Relaxed structures: F-43m CdS(110) on F-43m BN(110)

3 cells of CdS(110) on 8 of BN(110), with [1-1-2] along [001]; the film is strained by +0.6% and +0.6% in the plane and −0.6% along its normal. The learned potential PET-MAD placed the film on the substrate, for up to three pairs of terminations. DFT then relaxed up to 6 Å on each side of the interface, with the rest of the substrate held and the rest of the film rigid, and the same atoms of each slab alone.

The interface (88 B, 33 Cd, 88 N and 33 S atoms), relaxed in r2SCAN+rVV10:
242
Lattice="0 7.2211 0 -10.2122 0 0 0 0 50.4" pbc="T T F"
N -8.936 2.765 7.465
N -6.383 2.765 7.465
N -3.83 2.765 7.465
N -1.277 2.765 7.465
N -8.936 6.375 7.465
N -6.383 6.375 7.465
N -3.83 6.375 7.465
N -1.277 6.375 7.465
B -7.66 3.421 7.684
B -5.107 3.421 7.684
B -2.554 3.421 7.684
B -0.001 3.421 7.684
B -7.66 7.031 7.684
B -5.107 7.031 7.684
B -2.554 7.031 7.684
B -0.001 7.031 7.684
N -7.66 0.923 8.706
N -5.106 0.923 8.706
N -2.553 0.923 8.706
N 0 0.923 8.706
B -8.936 1.801 8.688
B -6.383 1.801 8.688
B -3.83 1.801 8.688
B -1.277 1.801 8.688
N -7.66 4.534 8.706
N -5.106 4.534 8.706
N -2.553 4.534 8.706
N 0 4.534 8.706
B -8.936 5.412 8.688
B -6.383 5.412 8.688
B -3.83 5.412 8.688
B -1.277 5.412 8.688
N -8.936 2.706 10.013
N -6.383 2.706 10.013
N -3.83 2.706 10.013
N -1.277 2.706 10.013
B -7.659 3.607 10.029
B -5.106 3.607 10.029
B -2.553 3.607 10.029
B 0 3.607 10.029
N -8.936 6.317 10.013
N -6.383 6.317 10.013
N -3.83 6.317 10.013
N -1.277 6.317 10.013
B -7.659 7.217 10.029
B -5.106 7.217 10.029
B -2.553 7.217 10.029
B 0 7.217 10.029
N -7.659 0.903 11.281
N -5.106 0.903 11.281
N -2.553 0.903 11.281
N 0 0.903 11.281
B -8.936 1.805 11.281
B -6.383 1.805 11.281
B -3.83 1.805 11.281
B -1.276 1.805 11.281
N -7.659 4.513 11.281
N -5.106 4.513 11.281
N -2.553 4.513 11.281
N 0 4.513 11.281
B -8.936 5.416 11.281
B -6.383 5.416 11.281
B -3.83 5.416 11.281
B -1.276 5.416 11.281
B -7.659 0 12.558
B -5.106 0 12.558
B -2.553 0 12.558
B 0 0 12.558
N -8.936 2.708 12.558
N -6.383 2.708 12.558
N -3.83 2.708 12.558
N -1.276 2.708 12.558
B -7.659 3.611 12.558
B -5.106 3.611 12.558
B -2.553 3.611 12.558
B 0 3.611 12.558
N -8.936 6.319 12.558
N -6.383 6.319 12.558
N -3.83 6.319 12.558
N -1.276 6.319 12.558
N -7.659 0.903 13.834
N -5.106 0.903 13.834
N -2.553 0.903 13.834
N 0 0.903 13.834
B -8.936 1.805 13.834
B -6.383 1.805 13.834
B -3.83 1.805 13.834
B -1.276 1.805 13.834
N -7.659 4.513 13.834
N -5.106 4.513 13.834
N -2.553 4.513 13.834
N 0 4.513 13.834
B -8.936 5.416 13.834
B -6.383 5.416 13.834
B -3.83 5.416 13.834
B -1.276 5.416 13.834
B -7.659 0 15.111
B -5.106 0 15.111
B -2.553 0 15.111
B 0 0 15.111
N -8.936 2.708 15.111
N -6.383 2.708 15.111
N -3.83 2.708 15.111
N -1.276 2.708 15.111
B -7.659 3.611 15.111
B -5.106 3.611 15.111
B -2.553 3.611 15.111
B 0 3.611 15.111
N -8.936 6.319 15.111
N -6.383 6.319 15.111
N -3.83 6.319 15.111
N -1.276 6.319 15.111
N -7.659 0.903 16.387
N -5.106 0.903 16.387
N -2.553 0.903 16.387
N 0 0.903 16.387
B -8.936 1.805 16.387
B -6.383 1.805 16.387
B -3.83 1.805 16.387
B -1.276 1.805 16.387
N -7.659 4.513 16.387
N -5.106 4.513 16.387
N -2.553 4.513 16.387
N 0 4.513 16.387
B -8.936 5.416 16.387
B -6.383 5.416 16.387
B -3.83 5.416 16.387
B -1.276 5.416 16.387
B -10.202 3.605 17.64
B -5.111 3.598 17.643
B -2.555 3.603 17.642
N -3.829 6.31 17.649
N -1.274 6.316 17.647
B -5.103 7.211 17.632
B -2.546 7.21 17.632
N -8.933 2.703 17.669
N -6.387 2.708 17.655
N -3.829 2.705 17.65
N -1.272 2.711 17.659
B -7.658 3.612 17.691
N -8.936 6.312 17.669
N -6.383 6.311 17.674
B -10.211 7.22 17.678
B -7.67 7.214 17.65
N -5.1 0.93 18.921
N -2.54 0.925 18.946
N -7.662 0.919 18.965
N -0.008 0.91 18.994
B -8.951 1.792 18.998
B -6.381 1.805 18.968
B -3.815 1.798 18.959
B -1.264 1.792 18.978
N -10.207 4.541 18.953
N -7.646 4.517 19.027
N -5.106 4.517 18.984
N -2.562 4.525 18.952
B -8.917 5.41 19.015
B -6.387 5.381 18.993
B -3.834 5.395 18.97
B -1.281 5.41 18.969
B -2.543 7.028 19.936
B -5.088 7.085 19.929
B -5.095 3.376 20.005
B -2.559 3.441 19.998
B -0.001 3.443 19.951
B -7.68 7.057 20.002
N -3.837 6.415 20.136
N -8.971 2.74 20.213
N -6.342 2.684 20.199
N -3.811 2.727 20.198
N -1.278 2.793 20.207
N -1.306 6.328 20.169
N -8.916 6.36 20.232
N -6.359 6.422 20.243
B -0.016 7.088 20.208
B -7.635 3.45 20.278
S -0.29 0.57 22.273
S -7.613 3.94 22.326
Cd -5.982 5.819 22.483
Cd -9.904 2.885 22.648
S -3.637 5.091 22.636
Cd -2.665 0.101 22.917
Cd -6.372 2.364 23.981
Cd -9.524 6.583 24.287
S -7.075 7.124 24.339
S -3.85 1.769 24.372
S -0.404 4.321 24.548
Cd -2.924 4.08 24.751
S -0.262 0.735 26.332
S -7.026 3.29 26.336
Cd -6.293 5.734 26.346
Cd -2.808 0.757 26.482
Cd -9.546 3.108 26.514
S -3.767 5.641 26.532
Cd -6.217 2.031 28.472
S -3.675 2.045 28.471
Cd -2.813 4.438 28.472
S -0.271 4.452 28.471
Cd -9.621 6.845 28.472
S -7.079 6.859 28.471
Cd -2.813 0.828 30.533
S -0.271 0.841 30.532
Cd -9.621 3.235 30.533
S -7.079 3.248 30.532
Cd -6.217 5.642 30.533
S -3.675 5.655 30.532
Cd -6.217 2.031 32.593
S -3.675 2.045 32.593
Cd -2.813 4.438 32.593
S -0.271 4.452 32.593
Cd -9.621 6.845 32.593
S -7.079 6.859 32.593
Cd -2.813 0.828 34.654
S -0.271 0.841 34.654
Cd -9.621 3.235 34.654
S -7.079 3.248 34.654
Cd -6.217 5.642 34.654
S -3.675 5.655 34.654
Cd -6.217 2.031 36.715
S -3.675 2.045 36.715
Cd -2.813 4.438 36.715
S -0.271 4.452 36.715
Cd -9.621 6.845 36.715
S -7.079 6.859 36.715
Cd -2.784 0.793 38.714
Cd -9.592 3.201 38.714
Cd -6.189 5.607 38.714
S -0.242 0.807 38.804
S -7.05 3.214 38.804
S -3.646 5.621 38.804
S -3.658 2.026 40.772
S -0.254 4.433 40.772
S -7.062 6.84 40.772
Cd -6.197 2.004 40.932
Cd -2.792 4.411 40.932
Cd -9.601 6.818 40.932
Cd -2.554 0.471 42.372
Cd -9.362 2.878 42.372
Cd -5.958 5.285 42.372
S -0.195 0.745 43.011
S -7.003 3.152 43.011
S -3.599 5.559 43.011

The strained slab of F-43m CdS(110) alone (33 Cd and 33 S atoms), relaxed in r2SCAN+rVV10:
66
Lattice="0 7.2211 0 -10.2122 0 0 0 0 34.56" pbc="T T F"
S -0.192 0.768 6.864
S -7 3.176 6.864
S -3.596 5.583 6.864
Cd -2.55 0.493 7.507
Cd -9.358 2.899 7.507
Cd -5.954 5.306 7.508
Cd -6.191 2.03 8.943
Cd -2.787 4.437 8.943
Cd -9.595 6.844 8.943
S -3.654 2.052 9.104
S -0.25 4.459 9.104
S -7.058 6.866 9.104
S -0.238 0.833 11.071
S -7.047 3.24 11.071
S -3.643 5.647 11.071
Cd -2.779 0.816 11.159
Cd -9.587 3.223 11.159
Cd -6.183 5.63 11.159
Cd -6.21 2.059 13.157
S -3.667 2.072 13.156
Cd -2.806 4.466 13.157
S -0.263 4.479 13.156
Cd -9.614 6.873 13.157
S -7.072 6.886 13.156
Cd -2.806 0.855 15.218
S -0.263 0.869 15.217
Cd -9.614 3.262 15.218
S -7.072 3.276 15.217
Cd -6.21 5.669 15.218
S -3.667 5.683 15.217
Cd -6.21 2.059 17.279
S -3.667 2.072 17.278
Cd -2.806 4.466 17.279
S -0.263 4.479 17.278
Cd -9.614 6.873 17.279
S -7.072 6.886 17.278
Cd -2.806 0.855 19.339
S -0.263 0.869 19.339
Cd -9.614 3.262 19.339
S -7.072 3.276 19.339
Cd -6.21 5.669 19.339
S -3.667 5.683 19.339
Cd -6.21 2.059 21.4
S -3.667 2.072 21.4
Cd -2.806 4.466 21.4
S -0.263 4.479 21.4
Cd -9.614 6.873 21.4
S -7.072 6.886 21.4
Cd -2.777 0.821 23.398
Cd -9.585 3.228 23.398
Cd -6.181 5.635 23.398
S -0.234 0.834 23.489
S -7.043 3.241 23.489
S -3.639 5.649 23.489
S -3.651 2.053 25.457
S -0.246 4.46 25.457
S -7.055 6.868 25.457
Cd -6.189 2.031 25.617
Cd -2.785 4.438 25.617
Cd -9.593 6.845 25.617
Cd -2.546 0.499 27.057
Cd -9.355 2.906 27.057
Cd -5.951 5.313 27.057
S -0.187 0.773 27.696
S -6.995 3.179 27.696
S -3.591 5.587 27.696
